Relaxed structures: P63/mmc MoSe2(0001) on R-3m RbLuO2(10-14)

8 cells of MoSe2(0001) on 3 of RbLuO2(10-14), with [11-20] along [1-210]; the film is strained by +1.7% and −1.5% in the plane and +0.2% along its normal. The learned potential PET-MAD placed the film on the substrate, for up to three pairs of terminations. DFT then relaxed up to 6 Å on each side of the interface, with the rest of the substrate held and the rest of the film rigid, and the same atoms of each slab alone.

The interface (24 Lu, 32 Mo, 48 O, 24 Rb and 64 Se atoms), relaxed in r2SCAN+rVV10:
192
Lattice="3.3664 0 0 0 22.5786 0 0 0 57.6" pbc="T T F"
Rb 1.688 4.44 6.522
Rb 1.688 11.966 6.522
Rb 1.688 19.492 6.522
O 3.365 6.816 6.855
O 3.365 14.342 6.855
O 3.365 21.868 6.855
Lu 1.682 0.636 7.146
Lu 1.682 8.162 7.146
Lu 1.682 15.688 7.146
O 0.001 2.181 7.244
O 0.001 9.707 7.244
O 0.001 17.233 7.244
O 1.683 0.789 9.272
O 1.683 8.315 9.272
O 1.683 15.841 9.272
Lu 3.366 2.297 9.467
Rb 0.002 5.937 9.457
Lu 3.366 9.823 9.467
Rb 0.002 13.463 9.457
Lu 3.366 17.349 9.467
Rb 0.002 20.989 9.457
O 1.683 3.724 9.747
O 1.683 11.25 9.747
O 1.683 18.776 9.747
O 0 2.307 11.745
O 0 9.833 11.745
O 0 17.359 11.745
Lu 1.683 3.76 12.003
Rb 1.683 7.523 12.003
Lu 1.683 11.287 12.003
Rb 1.683 15.05 12.003
Lu 1.683 18.813 12.003
Rb 1.683 22.576 12.003
O 0 5.214 12.261
O 0 12.74 12.261
O 0 20.266 12.261
O 1.683 3.813 14.241
O 1.683 11.339 14.241
O 1.683 18.865 14.241
Rb 0 1.503 14.5
Lu 0 5.266 14.5
Rb 0 9.029 14.5
Lu 0 12.792 14.5
Rb 0 16.555 14.5
Lu 0 20.319 14.5
O 1.683 6.72 14.758
O 1.683 14.246 14.758
O 1.683 21.772 14.758
O 0 5.318 16.738
O 0 12.845 16.738
O 0 20.371 16.738
Rb 1.683 3.009 16.996
Lu 1.683 6.772 16.996
Rb 1.683 10.535 16.996
Lu 1.683 14.298 16.996
Rb 1.683 18.061 16.996
Lu 1.683 21.824 16.996
O 0 0.699 17.254
O 0 8.225 17.254
O 0 15.752 17.254
O 1.683 6.824 19.234
O 1.683 14.35 19.234
O 1.683 21.877 19.234
Lu 0 0.751 19.492
Rb 0 4.515 19.492
Lu 0 8.278 19.492
Rb 0 12.041 19.492
Lu 0 15.804 19.492
Rb 0 19.567 19.492
O 1.683 2.205 19.751
O 1.683 9.731 19.751
O 1.683 17.257 19.751
O 0.006 0.808 21.732
O 0.001 8.327 21.727
O 3.363 15.859 21.728
Lu 1.692 2.219 22.001
Rb 1.689 6.084 22.037
Lu 1.684 9.733 21.991
Rb 1.679 13.599 22.003
Lu 1.679 17.274 21.989
Rb 1.686 21.145 22.034
O 0.011 3.706 22.239
O 3.366 11.225 22.22
O 3.362 18.762 22.229
O 1.699 2.332 24.217
O 1.686 9.852 24.203
O 1.674 17.381 24.197
Lu 3.362 11.341 24.322
Lu 3.361 18.87 24.337
Lu 0.016 3.822 24.352
O 1.702 5.168 24.643
O 1.675 12.688 24.6
O 1.681 20.211 24.642
Rb 3.314 15.11 24.732
Rb 0.037 0.072 24.849
Rb 0.051 7.601 24.858
Se 1.961 1.085 27.931
Se 0.276 3.923 27.875
Se 1.958 6.765 27.921
Se 0.291 9.612 27.956
Se 1.99 12.42 27.997
Se 1.99 18.025 27.995
Se 0.293 20.837 27.958
Se 0.317 15.225 28.06
Mo 1.96 4.852 29.541
Mo 0.279 2.042 29.563
Mo 0.281 7.686 29.584
Mo 1.978 10.509 29.631
Mo 0.303 18.973 29.642
Mo 1.973 21.786 29.61
Mo 0.308 13.316 29.68
Mo 1.996 16.159 29.693
Se 1.965 1.129 31.231
Se 0.278 3.937 31.204
Se 1.963 6.732 31.222
Se 0.291 9.552 31.269
Se 1.988 12.372 31.323
Se 0.312 15.216 31.342
Se 1.988 18.069 31.317
Se 0.293 20.884 31.277
Se 0.295 2.014 34.525
Se 1.978 4.837 34.525
Se 0.295 7.659 34.525
Se 1.978 10.481 34.525
Se 0.295 13.304 34.525
Se 1.978 16.126 34.525
Se 0.295 18.948 34.525
Se 1.978 21.771 34.525
Mo 1.978 1.085 36.184
Mo 0.295 3.907 36.184
Mo 1.978 6.729 36.184
Mo 0.295 9.552 36.184
Mo 1.978 12.374 36.184
Mo 0.295 15.196 36.184
Mo 1.978 18.019 36.184
Mo 0.295 20.841 36.184
Se 0.293 2.015 37.843
Se 1.977 4.837 37.843
Se 0.293 7.659 37.843
Se 1.977 10.482 37.843
Se 0.293 13.304 37.843
Se 1.977 16.126 37.843
Se 0.293 18.949 37.843
Se 1.977 21.771 37.843
Se 1.985 1.078 41.099
Se 0.301 3.901 41.099
Se 1.985 6.723 41.099
Se 0.301 9.545 41.099
Se 1.985 12.367 41.099
Se 0.301 15.19 41.099
Se 1.985 18.012 41.099
Se 0.301 20.834 41.099
Mo 0.301 2.008 42.757
Mo 1.984 4.83 42.757
Mo 0.301 7.653 42.757
Mo 1.984 10.475 42.757
Mo 0.301 13.297 42.757
Mo 1.984 16.12 42.757
Mo 0.301 18.942 42.757
Mo 1.984 21.765 42.757
Se 1.986 1.078 44.415
Se 0.302 3.901 44.415
Se 1.986 6.723 44.415
Se 0.302 9.545 44.415
Se 1.986 12.368 44.415
Se 0.302 15.19 44.415
Se 1.986 18.012 44.415
Se 0.302 20.835 44.415
Se 0.3 2.006 47.716
Se 1.984 4.829 47.716
Se 0.3 7.651 47.716
Se 1.984 10.473 47.716
Se 0.3 13.296 47.716
Se 1.984 16.118 47.716
Se 0.3 18.94 47.716
Se 1.984 21.763 47.716
Mo 1.984 1.079 49.365
Mo 0.301 3.901 49.365
Mo 1.984 6.724 49.365
Mo 0.301 9.546 49.365
Mo 1.984 12.368 49.365
Mo 0.301 15.191 49.365
Mo 1.984 18.013 49.365
Mo 0.301 20.835 49.365
Se 0.301 2.008 51.019
Se 1.984 4.83 51.019
Se 0.301 7.653 51.019
Se 1.984 10.475 51.019
Se 0.301 13.297 51.019
Se 1.984 16.12 51.019
Se 0.301 18.942 51.019
Se 1.984 21.764 51.019

The strained slab of P63/mmc MoSe2(0001) alone (32 Mo and 64 Se atoms), relaxed in r2SCAN+rVV10:
96
Lattice="3.3664 0 0 0 22.5786 0 0 0 38.4" pbc="T T F"
Se 1.997 1.13 7.673
Se 0.314 3.953 7.671
Se 1.997 6.776 7.672
Se 0.314 9.598 7.675
Se 1.997 12.421 7.678
Se 0.314 15.242 7.68
Se 1.997 18.064 7.679
Se 0.314 20.886 7.676
Mo 0.314 2.06 9.326
Mo 1.997 4.882 9.325
Mo 0.314 7.704 9.327
Mo 1.997 10.526 9.33
Mo 0.314 13.349 9.333
Mo 1.998 16.172 9.333
Mo 0.314 18.995 9.332
Mo 1.997 21.817 9.329
Se 1.997 1.133 10.983
Se 0.314 3.954 10.982
Se 1.997 6.774 10.983
Se 0.314 9.596 10.985
Se 1.997 12.418 10.988
Se 0.314 15.242 10.989
Se 1.997 18.066 10.988
Se 0.314 20.89 10.986
Se 0.319 2.054 14.257
Se 2.002 4.877 14.257
Se 0.319 7.699 14.257
Se 2.002 10.521 14.257
Se 0.319 13.344 14.257
Se 2.002 16.166 14.257
Se 0.319 18.988 14.257
Se 2.002 21.811 14.257
Mo 2.002 1.125 15.916
Mo 0.319 3.947 15.916
Mo 2.002 6.769 15.916
Mo 0.319 9.591 15.916
Mo 2.002 12.414 15.916
Mo 0.319 15.236 15.916
Mo 2.002 18.058 15.916
Mo 0.319 20.881 15.916
Se 0.318 2.055 17.575
Se 2.001 4.877 17.575
Se 0.318 7.699 17.575
Se 2.001 10.522 17.575
Se 0.318 13.344 17.575
Se 2.001 16.166 17.575
Se 0.318 18.988 17.575
Se 2.001 21.811 17.575
Se 2.009 1.118 20.831
Se 0.326 3.94 20.831
Se 2.009 6.763 20.831
Se 0.326 9.585 20.831
Se 2.009 12.407 20.831
Se 0.326 15.23 20.831
Se 2.009 18.052 20.831
Se 0.326 20.874 20.831
Mo 0.325 2.048 22.489
Mo 2.009 4.87 22.489
Mo 0.325 7.693 22.489
Mo 2.009 10.515 22.489
Mo 0.325 13.337 22.489
Mo 2.009 16.16 22.489
Mo 0.325 18.982 22.489
Mo 2.009 21.804 22.489
Se 2.01 1.118 24.147
Se 0.327 3.941 24.147
Se 2.01 6.763 24.147
Se 0.327 9.585 24.147
Se 2.01 12.407 24.147
Se 0.327 15.23 24.147
Se 2.01 18.052 24.147
Se 0.327 20.874 24.147
Se 0.325 2.046 27.448
Se 2.008 4.869 27.448
Se 0.325 7.691 27.448
Se 2.008 10.513 27.448
Se 0.325 13.336 27.448
Se 2.008 16.158 27.448
Se 0.325 18.98 27.448
Se 2.008 21.803 27.448
Mo 2.008 1.119 29.097
Mo 0.325 3.941 29.097
Mo 2.008 6.763 29.097
Mo 0.325 9.586 29.097
Mo 2.008 12.408 29.097
Mo 0.325 15.231 29.097
Mo 2.008 18.053 29.097
Mo 0.325 20.875 29.097
Se 0.325 2.048 30.751
Se 2.009 4.87 30.751
Se 0.325 7.693 30.751
Se 2.009 10.515 30.751
Se 0.325 13.337 30.751
Se 2.009 16.16 30.751
Se 0.325 18.982 30.751
Se 2.009 21.804 30.751
